Relaxed structures from a DFT study of these cases:
- an O vacancy with added S near the interface of amorphous Al2O3 on amorphous InGa3Zn2O8
- an O vacancy near the interface of amorphous Al2O3 on amorphous InGa3Zn2O8

They can include metastable forms and reference structures, such as a clean host or a free molecule. Learned potentials proposed many of the starting structures, and made any amorphous part.

A periodic cell (Al52Ga30In10O157SZn20, charge +2), relaxed in r2SCAN:
270
Lattice="11 0 0 0 11 0 0 0 25.3497" pbc="T T T"
Ga 8.343 3.914 0.237
O 7.86 9.394 0.233
O 0.273 9.931 0.302
In 2.513 3.939 0.418
Zn 7.538 0.339 0.704
Zn 3.598 0.691 0.679
O 5.601 7.222 0.743
Ga 9.576 9.112 0.935
Ga 5.537 5.266 0.955
Ga 3.429 7.37 1.032
O 8.921 5.481 1.149
O 5.797 3.216 1.203
O 3.679 5.494 1.183
In 10.952 6.215 1.222
O 1.504 7.747 1.211
O 2.969 2.316 1.647
O 8.948 2.832 1.632
Zn 10.902 2.917 1.685
O 0.351 1.035 1.767
O 3.288 10.138 1.759
Zn 1.442 9.712 1.909
O 6.241 0.348 2.172
O 8.956 10.569 2.152
O 0.745 4.52 2.322
O 9.839 7.805 2.333
Ga 5.995 2.092 2.594
O 5.998 5.525 2.804
Zn 8.276 6.407 2.764
O 3.923 7.867 2.817
Ga 10.271 0.413 3.128
O 7.239 8.007 3.17
Zn 8.63 3.651 3.296
Ga 2.774 2.037 3.422
Ga 5.602 7.286 3.358
Ga 3.844 9.907 3.484
In 7.255 10.027 3.47
O 0.345 9.857 3.591
O 4.603 2.569 3.812
Zn 4.721 4.59 3.857
O 0.967 6.784 3.921
O 7.186 2.417 4
Ga 10.691 8.096 3.955
O 2.834 0.387 4.139
Ga 1.248 4.88 4.059
O 9.932 1.861 4.271
O 8.693 5.226 4.304
Zn 2.808 7.195 4.39
O 1.694 2.983 4.531
O 5.396 9.887 4.482
O 3.089 5.238 4.675
O 8.572 10.681 4.981
O 2.949 8.981 5.12
Zn 1.557 10.389 5.099
O 5.12 7.275 5.191
Ga 8.278 1.518 5.257
Ga 5.508 2.468 5.476
O 5.867 4.288 5.603
O 10.024 8 5.646
Zn 10.677 2.947 5.767
O 0.503 4.734 5.81
Ga 4.644 8.933 6.018
In 7.786 4.992 6.197
O 6.642 1.228 6.257
Zn 4.763 5.861 6.391
O 8.742 2.882 6.525
In 2.415 3.839 6.472
O 3.998 2.379 6.588
Zn 10.723 6.331 6.588
O 0.445 10.353 6.627
In 9.06 9.528 6.675
O 6.998 9.094 7.162
O 4.549 10.513 7.207
O 0.849 2.443 7.345
O 9.153 5.763 7.496
O 1.273 7.116 7.515
Ga 6.415 10.811 7.476
Zn 1.507 0.62 7.677
O 3.564 5.094 7.708
O 6.266 5.949 7.667
Ga 0.842 8.829 7.669
O 4.213 7.993 7.8
O 8.573 0.174 8.106
Ga 4.433 1.797 8.252
In 7.921 2.246 8.465
O 10.137 8.965 8.509
O 2.087 9.783 8.647
Zn 2.8 6.618 8.69
O 6.061 1.115 8.809
In 6.22 7.76 8.755
Ga 3.918 9.591 8.758
Ga 5.388 4.788 8.953
O 2.876 1.234 9.051
Ga 0.202 2.653 9.082
O 7.084 4.004 9.176
Zn 8.676 5.188 9.254
O 4.455 3.242 9.454
O 9.546 3.207 9.565
O 0.072 0.821 9.656
O 1.471 3.788 9.804
O 5.48 9.573 9.756
Ga 9.456 10.868 9.775
O 7.885 7.327 9.886
Ga 9.622 7.902 9.905
O 4.843 6.286 9.998
Zn 1.72 10.925 10.281
Ga 2.926 2.777 10.37
O 10.04 6.208 10.459
Zn 6.243 0.168 10.621
O 8.132 0.951 10.641
O 1.992 6.79 10.551
O 9.847 9.459 11.038
In 0.695 5.229 11.159
O 2.85 9.65 11.195
O 2.193 1.502 11.534
In 9.014 2.614 11.652
Zn 8.044 6.505 11.737
Ga 4.813 6.527 11.807
Ga 2.188 8.09 11.838
O 3.568 3.868 11.94
O 5.085 0.912 12.028
O 8.159 4.622 12.123
O 10.894 3.449 12.168
S 5.27 4.114 12.166
O 6.32 7.351 12.244
Zn 3.447 0.005 12.463
Ga 0.845 1.405 12.787
O 3.571 7.356 12.907
Ga 9.98 9.111 12.897
O 10.045 1.085 13
O 0.678 8.218 12.992
O 8.664 7.847 13.12
Ga 5.952 1.98 13.189
O 0.843 5.537 13.291
O 7.658 2.495 13.486
O 1.764 10.921 13.514
Ga 6.919 8.413 13.608
Zn 3.111 3.462 13.676
O 6.731 10.204 13.728
Al 8.086 4.217 13.811
Al 0.21 4.023 13.916
O 1.39 2.648 14.043
Al 0.74 6.982 14.288
O 9.609 3.967 14.642
O 9.854 9.943 14.558
O 7.506 5.597 14.745
Ga 9.611 0.78 14.801
Al 3.799 7.496 14.776
O 5.486 1.523 14.977
O 4.228 5.72 15.03
O 5.843 7.656 15.033
O 3.452 9.315 15.031
Al 6.501 -0.001 15.242
Al 2.043 10.436 15.162
O 2.145 6.868 15.274
O 10.394 7.195 15.382
O 3.296 3.424 15.552
Al 5.884 5.827 15.598
O 0.916 4.298 15.768
Al 8.773 6.513 15.76
O 8.089 0.499 15.883
Al 1.507 2.494 15.911
Al 2.628 5.203 15.861
O 2.36 0.946 16.03
O 10.639 1.904 15.976
O 8.336 8.236 16.095
Al 10.087 8.902 16.063
O 0.794 9.603 16.106
Al 4.834 2.743 16.17
O 5.912 4.13 16.373
O 5.819 9.883 16.413
Al 9.841 3.558 16.453
Al 6.648 8.271 16.713
Al 4.166 9.393 16.685
O 9.046 5.178 16.913
O 8.171 2.884 17.011
O 4.184 7.689 17.019
O 6.776 6.391 17.128
Al 7.378 4.445 17.363
Al 8.053 1.226 17.528
O 2.686 5.33 17.609
O 3.03 10.213 17.634
O 4.436 1.966 17.651
O 1.675 2.602 17.783
Al 1.299 9.629 17.827
Al 2.812 1.032 17.931
O 10.305 9.111 18.099
O 10.439 3.486 18.207
Al 3.015 7.007 18.164
O 6.627 0.612 18.328
O 1.537 7.959 18.27
Al 1.331 4.371 18.399
O 6.936 8.574 18.436
O 9.484 0.807 18.47
Al 0.039 1.815 18.549
O 1.04 0.242 18.575
O 0.224 5.742 18.573
Al 7.351 6.872 18.927
Al 9.563 5.086 18.976
Al 10.878 7.441 18.973
O 7.608 4.814 19.075
O 9.102 6.894 19.057
Al 5.251 1.576 19.228
Al 6.475 10.07 19.419
Al 9.566 10.24 19.351
O 3.521 0.958 19.665
O 4.821 9.367 19.659
O 3.582 6.809 19.797
O 6.077 2.933 20.128
O 1.997 4.272 20.098
O 6.069 6.471 20.083
O 0.587 1.926 20.249
O 8.074 10.088 20.227
Al 1.096 0.177 20.491
Al 6.241 4.728 20.538
O 5.83 0.482 20.628
O 2.203 9.764 20.575
O 9.884 4.734 20.688
O 0.286 7.51 20.691
Al 5.01 7.853 20.66
Al 3.886 10.486 20.69
O 10.555 10.341 20.768
Al 3.051 5.526 20.859
Al 1.404 3.052 21.273
O 4.479 4.622 21.397
Al 6.678 1.836 21.499
Al 0.144 5.849 21.575
Al 1.826 8.179 21.554
O 6.361 8.621 21.599
O 3.687 8.238 21.897
Al 7.716 9.604 21.907
O 8.354 2.376 21.972
O 7.279 4.912 22.035
O 1.903 6.279 21.955
Al 8.959 4.239 22.158
O 1.112 0.433 22.276
O 2.784 2.471 22.265
O 0.503 4.01 22.408
O 4.014 10.959 22.486
Al 10.725 10.209 22.604
Al 4.226 3.417 22.674
O 9.202 9.085 22.727
O 5.716 2.483 22.849
O 9.867 6.053 22.792
O 7.206 0.138 22.853
O 0.918 8.863 23.049
Al 2.581 0.846 23.06
Al 6.652 5.798 23.449
O 5.079 6.424 23.428
Al 8.549 1.408 23.477
Al 4.284 7.943 23.506
Al 5.473 10.836 23.533
Al 9.322 7.5 23.562
O 10.043 0.509 23.881
O 9.316 3.774 23.952
Al 0.08 3.997 24.084
O 7.652 7.143 24.05
O 5.464 9.174 24.148
O 4.11 3.527 24.43
O 2.153 0.571 24.709
O 2.961 8.053 24.665
Al 5.761 2.63 24.771
O 6.684 4.608 24.826
Al 1.134 8.425 24.798
O 5.174 0.897 24.907
O 7.585 1.944 24.876
O 0.967 5.204 24.994
O 10.341 7.737 24.999
O 0.557 2.631 25.095
Al 6.646 8.222 25.078
Al 0.448 0.786 25.245

A periodic cell (Al52Ga30In10O157SZn20, charge +3, net moment 1 μB), relaxed in r2SCAN:
270
Lattice="11 0 0 0 11 0 0 0 25.3497" pbc="T T T"
O 7.865 9.364 0.218
Ga 8.325 3.906 0.273
O 0.303 9.913 0.301
In 2.552 3.877 0.369
Zn 7.509 0.304 0.62
O 5.589 7.155 0.626
Zn 3.65 0.66 0.691
Ga 5.546 5.213 0.943
Ga 9.593 9.105 0.924
Ga 3.442 7.31 1.015
O 8.935 5.487 1.097
O 5.842 3.198 1.178
O 3.687 5.435 1.154
In 10.979 6.202 1.247
O 1.525 7.721 1.219
O 8.993 2.838 1.631
O 3.022 2.297 1.651
Zn 10.941 2.899 1.691
O 3.298 10.086 1.72
O 0.392 1.021 1.78
Zn 1.451 9.682 1.923
O 6.253 0.374 2.125
O 8.987 10.571 2.109
O 9.851 7.798 2.325
O 0.729 4.507 2.353
Ga 6.008 2.104 2.608
Zn 8.287 6.396 2.721
O 6.001 5.502 2.784
O 3.946 7.795 2.773
Ga 10.279 0.407 3.128
O 7.245 7.995 3.053
Zn 8.675 3.649 3.308
Ga 5.626 7.271 3.343
Ga 2.78 2.043 3.426
Ga 3.862 9.895 3.438
In 7.275 10.018 3.37
O 0.346 9.845 3.594
O 4.609 2.566 3.846
Zn 4.725 4.598 3.876
O 0.927 6.767 3.93
O 7.216 2.455 3.969
Ga 10.669 8.098 3.962
O 2.863 0.38 4.102
Ga 1.226 4.866 4.081
O 9.942 1.856 4.278
O 8.688 5.252 4.293
Zn 2.781 7.184 4.311
O 5.438 9.822 4.359
O 1.711 2.978 4.565
O 3.078 5.25 4.708
O 8.545 10.697 4.917
O 2.99 8.953 5.016
Zn 1.611 10.355 5.069
Ga 8.241 1.526 5.226
O 5.207 7.237 5.169
Ga 5.413 2.466 5.554
O 5.808 4.284 5.626
O 9.98 8.031 5.652
Zn 10.672 2.921 5.788
O 0.46 4.717 5.82
Ga 4.712 8.913 5.931
In 7.712 5.027 6.15
O 6.616 1.266 6.27
Zn 4.694 5.903 6.404
O 8.724 2.906 6.489
In 2.384 3.91 6.504
Zn 10.613 6.3 6.569
In 8.889 9.519 6.611
O 0.523 10.407 6.612
O 3.944 2.455 6.717
O 6.859 9.116 7.042
O 4.492 10.518 6.956
O 0.854 2.501 7.449
O 9.055 5.736 7.515
O 1.135 7.103 7.461
Ga 6.272 10.829 7.504
Zn 1.561 0.678 7.569
Ga 0.738 8.835 7.614
O 6.203 5.962 7.681
O 4.115 8.045 7.699
O 3.511 5.165 7.784
O 8.475 0.191 8.055
In 7.813 2.281 8.34
Ga 4.323 1.907 8.424
O 10.008 9.027 8.447
Ga 3.752 9.777 8.547
Zn 2.69 6.802 8.654
In 6.066 7.823 8.679
O 5.995 1.221 8.806
O 1.947 9.458 8.817
O 3.005 0.735 8.862
Ga 5.228 4.863 8.966
Ga 0.102 2.6 9.143
O 6.912 3.991 9.232
Zn 8.521 5.129 9.254
O 5.404 9.729 9.466
O 9.391 3.065 9.605
O 4.219 3.308 9.603
Ga 9.441 10.727 9.649
O 0.013 0.79 9.716
O 7.767 7.582 9.831
Ga 9.575 7.877 9.824
O 4.808 6.424 9.993
O 1.177 3.726 10.131
Zn 1.699 10.891 10.235
O 9.815 6.17 10.403
Zn 6.193 0.126 10.549
O 1.807 6.884 10.511
O 8.126 0.591 10.731
Ga 2.836 3.151 10.785
O 9.943 9.362 10.992
In 0.514 5.393 11.224
O 2.83 9.693 11.243
O 2.276 1.513 11.496
In 9.059 2.215 11.619
Zn 7.672 7.052 11.666
Ga 4.714 6.73 11.803
Ga 2.097 8.155 11.81
O 3.29 4.407 12.011
O 5.234 0.835 12.097
O 7.307 5.066 12.183
O 6.008 7.989 12.19
S 5.738 4.692 12.335
O 9.878 4.002 12.43
Zn 3.596 10.958 12.435
Ga 1.096 1.261 12.902
O 3.422 7.393 12.932
Ga 9.955 9.112 12.861
O 10.258 1.117 13.039
O 0.613 8.194 12.993
O 8.464 8.063 13.127
O 7.624 2.541 13.206
O 0.756 5.521 13.313
Ga 6.339 1.226 13.478
Al 8.322 4.208 13.601
O 1.982 10.853 13.604
Zn 3.174 3.778 13.677
Ga 6.782 8.706 13.726
O 1.335 2.774 13.908
Al 0.072 4.049 13.975
O 6.751 10.505 14.172
Al 0.743 6.98 14.295
O 9.896 9.959 14.516
O 7.643 5.561 14.691
O 9.558 3.843 14.812
Al 3.786 7.476 14.756
Ga 9.778 0.778 14.888
O 4.272 5.714 14.979
O 5.879 7.662 15.035
O 3.524 9.239 15.13
O 5.617 1.564 15.19
O 2.145 6.83 15.289
O 10.377 7.214 15.348
Al 2.176 10.409 15.293
O 3.284 3.455 15.524
Al 5.972 5.81 15.514
O 0.89 4.301 15.8
Al 8.771 6.524 15.808
Al 1.55 2.53 15.893
Al 2.63 5.204 15.904
Al 6.55 0.199 15.979
O 8.327 0.523 16.021
O 2.412 0.998 16.013
Al 10.098 8.92 16.03
O 10.758 1.893 16.061
O 8.371 8.277 16.146
O 0.8 9.616 16.115
Al 4.842 2.813 16.206
O 5.949 4.171 16.378
Al 9.944 3.616 16.533
O 5.825 9.747 16.605
Al 6.707 8.205 16.803
Al 4.183 9.255 16.816
O 9.149 5.242 16.99
O 8.295 2.978 17.058
O 6.889 6.366 17.062
O 4.203 7.558 17.103
Al 7.436 4.487 17.342
Al 8.226 1.366 17.597
O 2.699 5.279 17.642
O 2.996 10.213 17.554
O 4.358 2.081 17.685
O 6.59 0.863 17.842
O 1.7 2.602 17.801
Al 2.825 1.051 17.928
Al 1.278 9.613 17.851
O 10.351 9.116 18.147
Al 3.003 6.94 18.228
O 10.516 3.505 18.278
O 1.567 7.954 18.31
Al 1.351 4.346 18.454
O 6.95 8.431 18.541
O 1.063 0.232 18.594
O 9.54 0.864 18.605
Al 0.112 1.82 18.572
O 0.287 5.756 18.625
Al 9.622 5.099 18.982
Al 7.394 6.766 19.028
Al 10.904 7.443 19.03
Al 5.325 1.526 19.115
O 7.628 4.821 19.078
O 9.141 6.884 19.145
Al 9.613 10.249 19.378
O 3.576 0.877 19.625
O 4.719 9.211 19.619
Al 6.456 9.683 19.745
O 3.552 6.718 19.861
O 6.158 2.826 20.124
O 2.002 4.229 20.148
O 6.052 6.377 20.13
O 8.139 10.054 20.225
O 0.624 1.893 20.28
O 5.963 0.37 20.381
Al 1.101 0.151 20.511
Al 6.248 4.615 20.543
O 2.169 9.713 20.568
Al 3.84 10.396 20.622
O 9.926 4.726 20.695
Al 4.935 7.714 20.673
O 0.3 7.471 20.757
O 10.571 10.322 20.818
Al 3.057 5.441 20.931
Al 1.432 3 21.309
O 4.502 4.515 21.379
O 6.413 8.684 21.36
Al 6.766 1.656 21.491
Al 0.176 5.8 21.611
Al 1.825 8.144 21.589
O 8.426 2.349 21.937
O 3.682 8.239 21.911
Al 7.791 9.61 21.93
O 7.313 4.855 22.023
O 1.925 6.234 22.018
Al 8.983 4.198 22.109
O 1.147 0.4 22.295
O 2.812 2.416 22.277
O 0.523 3.963 22.428
O 4.059 10.934 22.401
Al 4.285 3.31 22.642
Al 10.754 10.206 22.642
O 7.13 0.103 22.721
O 5.765 2.381 22.809
O 9.236 9.06 22.774
O 9.895 5.949 22.866
Al 2.631 0.79 23.052
O 0.938 8.846 23.075
O 5.12 6.424 23.237
Al 6.672 5.764 23.407
Al 4.288 7.901 23.507
Al 5.491 10.81 23.48
Al 8.815 1.737 23.569
Al 9.359 7.45 23.576
O 10.111 0.555 23.917
O 9.352 3.584 23.943
O 7.662 7.128 23.985
Al 0.113 3.991 24.099
O 5.509 9.127 24.058
O 4.171 3.479 24.396
O 2.213 0.543 24.709
Al 5.801 2.572 24.739
O 2.976 8.001 24.662
O 6.715 4.593 24.791
Al 1.154 8.399 24.815
O 5.208 0.839 24.885
O 7.606 1.933 24.861
O 0.987 5.19 25.014
O 10.362 7.714 25.01
Al 6.667 8.19 25.039
O 0.631 2.624 25.105
Al 0.515 0.767 25.264

A periodic cell (Al52Ga30In10O157SZn20, charge +3, net moment 1 μB), relaxed in r2SCAN:
270
Lattice="11 0 0 0 11 0 0 0 25.3497" pbc="T T T"
O 7.851 9.36 0.213
Ga 8.309 3.904 0.27
O 0.282 9.9 0.304
In 2.541 3.867 0.376
Zn 7.498 0.298 0.642
O 5.558 7.147 0.596
Zn 3.629 0.648 0.689
Ga 5.536 5.216 0.942
Ga 9.572 9.098 0.929
Ga 3.429 7.301 1.018
O 8.914 5.482 1.105
O 5.835 3.203 1.175
O 3.675 5.424 1.167
O 1.511 7.712 1.226
In 10.964 6.192 1.261
O 8.985 2.835 1.623
O 3.004 2.281 1.654
Zn 10.934 2.88 1.694
O 3.274 10.084 1.735
O 0.37 1.002 1.784
Zn 1.427 9.673 1.928
O 8.958 10.566 2.114
O 6.237 0.371 2.153
O 9.832 7.795 2.33
O 0.711 4.489 2.362
Ga 6.012 2.112 2.605
Zn 8.262 6.407 2.721
O 5.99 5.518 2.785
O 3.932 7.788 2.781
Ga 10.251 0.397 3.139
O 7.218 8.005 3.05
Zn 8.686 3.678 3.288
Ga 2.779 2.03 3.433
Ga 5.608 7.281 3.377
Ga 3.841 9.89 3.448
In 7.252 10.02 3.411
O 0.323 9.835 3.598
O 4.606 2.577 3.835
O 7.229 2.489 3.948
Zn 4.702 4.605 3.854
O 0.889 6.74 3.93
Ga 10.643 8.085 3.974
O 2.853 0.372 4.13
Ga 1.208 4.838 4.093
O 9.948 1.87 4.282
O 8.703 5.27 4.289
Zn 2.742 7.161 4.287
O 5.404 9.781 4.392
O 1.713 2.964 4.572
O 3.064 5.24 4.698
O 8.576 10.707 4.907
O 2.929 8.929 5.014
Zn 1.569 10.359 5.075
Ga 8.247 1.545 5.206
O 5.185 7.234 5.201
Ga 5.432 2.492 5.53
O 5.84 4.302 5.609
O 9.976 8.026 5.671
Zn 10.67 2.893 5.824
O 0.459 4.696 5.844
Ga 4.597 8.874 5.952
O 6.596 1.21 6.141
In 7.757 5.021 6.154
Zn 4.732 5.859 6.405
O 8.687 2.912 6.505
In 2.386 3.883 6.514
Zn 10.652 6.312 6.58
In 9.004 9.6 6.647
O 0.493 10.363 6.629
O 3.986 2.462 6.714
O 4.463 10.484 6.972
O 6.983 9.179 7.161
O 0.877 2.438 7.43
Ga 6.244 10.845 7.369
O 9.092 5.742 7.525
O 1.197 7.087 7.474
Zn 1.581 0.61 7.613
O 6.242 5.962 7.703
O 4.132 8.053 7.744
Ga 0.766 8.802 7.665
O 3.55 5.127 7.768
O 8.716 0.289 8.041
Ga 4.375 1.931 8.418
In 7.93 2.267 8.437
O 10.051 9.005 8.502
Ga 3.78 9.787 8.623
O 6.064 1.205 8.711
Zn 2.759 6.75 8.677
In 6.09 7.844 8.72
O 1.947 9.576 8.8
O 3.066 0.775 8.889
Ga 5.278 4.883 8.974
Ga 0.22 2.666 9.16
O 6.986 4.028 9.324
Zn 8.63 5.143 9.273
O 9.507 3.175 9.581
O 4.366 3.305 9.635
O 5.394 9.712 9.569
Ga 9.529 10.802 9.676
O 0.085 0.884 9.834
O 1.421 3.872 9.88
O 7.743 7.532 9.914
Ga 9.53 7.918 9.889
O 4.736 6.393 9.98
Zn 1.768 10.991 10.284
Zn 6.242 0.182 10.494
O 9.832 6.216 10.496
O 1.832 6.933 10.494
O 8.162 0.792 10.634
Ga 2.938 3.267 10.773
O 9.862 9.434 11.024
In 0.595 5.378 11.154
O 2.858 9.745 11.245
O 2.374 1.656 11.516
In 9.195 2.28 11.658
Zn 7.749 6.856 11.73
Ga 4.611 6.398 11.82
Ga 2.131 8.193 11.802
S 6.119 4.351 11.945
O 3.454 4.567 12.002
O 5.304 0.841 12.074
O 10.642 3.662 12.135
O 7.688 4.813 12.226
Zn 3.634 0.023 12.435
O 6.023 7.502 12.371
Ga 1.143 1.378 12.886
O 3.421 7.376 12.907
Ga 9.942 9.136 12.881
O 10.323 1.054 13.027
O 0.635 8.276 12.987
O 8.467 8.036 13.131
O 0.819 5.603 13.278
O 7.777 2.385 13.401
Ga 6.376 1.133 13.496
O 2.025 10.94 13.581
Zn 3.323 3.956 13.716
Ga 6.753 8.576 13.732
Al 0.197 4.064 13.821
Al 8.045 4.097 13.911
O 1.489 2.824 13.954
O 6.686 10.398 14.179
Al 0.749 7.036 14.271
O 9.849 9.957 14.534
O 9.631 4.053 14.603
Al 3.752 7.487 14.715
Ga 9.758 0.785 14.839
O 7.492 5.541 14.801
O 4.226 5.703 14.927
O 5.827 7.67 15.128
O 3.503 9.245 15.121
O 5.609 1.55 15.18
O 2.127 6.859 15.306
O 10.369 7.254 15.312
Al 2.158 10.432 15.258
O 3.29 3.487 15.568
Al 5.857 5.845 15.639
Al 8.781 6.545 15.742
O 0.868 4.324 15.819
O 10.737 1.968 15.93
Al 1.572 2.545 15.867
Al 2.568 5.225 15.933
Al 6.53 0.192 16.008
O 8.309 0.51 15.987
O 2.395 0.993 16.035
Al 10.072 8.938 16.045
O 8.335 8.254 16.141
O 0.788 9.633 16.095
Al 4.821 2.786 16.229
Al 10.016 3.71 16.409
O 5.896 4.169 16.425
O 5.797 9.768 16.679
O 8.315 3.031 16.819
Al 6.685 8.214 16.837
Al 4.154 9.244 16.81
O 9.149 5.287 16.928
O 4.175 7.549 17.125
O 6.814 6.365 17.154
Al 7.448 4.508 17.3
Al 8.243 1.45 17.503
O 2.978 10.196 17.577
O 4.321 2.051 17.697
O 2.678 5.294 17.665
O 6.605 0.973 17.802
O 1.667 2.607 17.796
Al 1.256 9.617 17.834
Al 2.793 1.034 17.939
O 10.311 9.131 18.116
O 10.465 3.512 18.221
Al 2.975 6.954 18.257
O 1.527 7.957 18.312
Al 1.337 4.346 18.46
O 1.031 0.238 18.581
O 9.512 0.902 18.558
Al 0.086 1.846 18.568
O 0.268 5.748 18.633
O 6.96 8.438 18.564
O 7.655 4.769 19.048
Al 9.605 5.079 18.983
Al 7.375 6.75 19.011
Al 10.873 7.437 19.033
Al 5.314 1.525 19.112
O 9.122 6.866 19.145
Al 9.582 10.283 19.352
O 3.543 0.863 19.643
O 4.709 9.189 19.644
Al 6.442 9.667 19.766
O 3.537 6.715 19.884
O 6.136 2.821 20.132
O 6.048 6.351 20.123
O 1.984 4.223 20.155
O 8.126 10.069 20.23
O 0.596 1.901 20.273
O 5.958 0.365 20.357
Al 1.085 0.153 20.494
Al 6.233 4.597 20.547
O 2.137 9.7 20.561
Al 3.809 10.371 20.626
O 9.921 4.705 20.695
Al 4.933 7.693 20.702
O 0.279 7.464 20.759
O 10.548 10.334 20.794
Al 3.04 5.431 20.944
Al 1.412 2.993 21.315
O 4.484 4.503 21.385
O 6.415 8.667 21.372
Al 6.755 1.644 21.486
Al 0.16 5.792 21.612
Al 1.806 8.138 21.59
O 8.412 2.341 21.94
O 3.66 8.252 21.918
Al 7.788 9.607 21.93
O 7.302 4.844 22.02
O 1.906 6.23 22.025
Al 8.973 4.189 22.11
O 1.131 0.399 22.279
O 2.792 2.408 22.283
O 0.51 3.956 22.437
O 4.045 10.931 22.399
Al 4.269 3.294 22.643
Al 10.74 10.204 22.626
O 7.113 0.097 22.715
O 5.749 2.364 22.81
O 9.231 9.056 22.771
O 9.873 5.943 22.861
Al 2.612 0.779 23.048
O 0.922 8.846 23.075
O 5.117 6.443 23.182
Al 6.66 5.767 23.396
Al 4.271 7.904 23.51
Al 5.476 10.812 23.481
Al 8.799 1.728 23.573
Al 9.347 7.445 23.575
O 10.098 0.547 23.912
O 9.339 3.575 23.947
O 7.649 7.128 23.983
Al 0.101 3.976 24.108
O 5.489 9.131 24.062
O 4.158 3.475 24.397
O 2.193 0.521 24.704
Al 5.787 2.565 24.74
O 2.957 7.986 24.664
O 6.699 4.597 24.783
Al 1.134 8.39 24.816
O 5.191 0.834 24.893
O 7.589 1.922 24.865
O 0.969 5.177 25.027
O 10.348 7.7 25.013
Al 6.652 8.191 25.034
O 0.623 2.608 25.108
Al 0.496 0.752 25.265
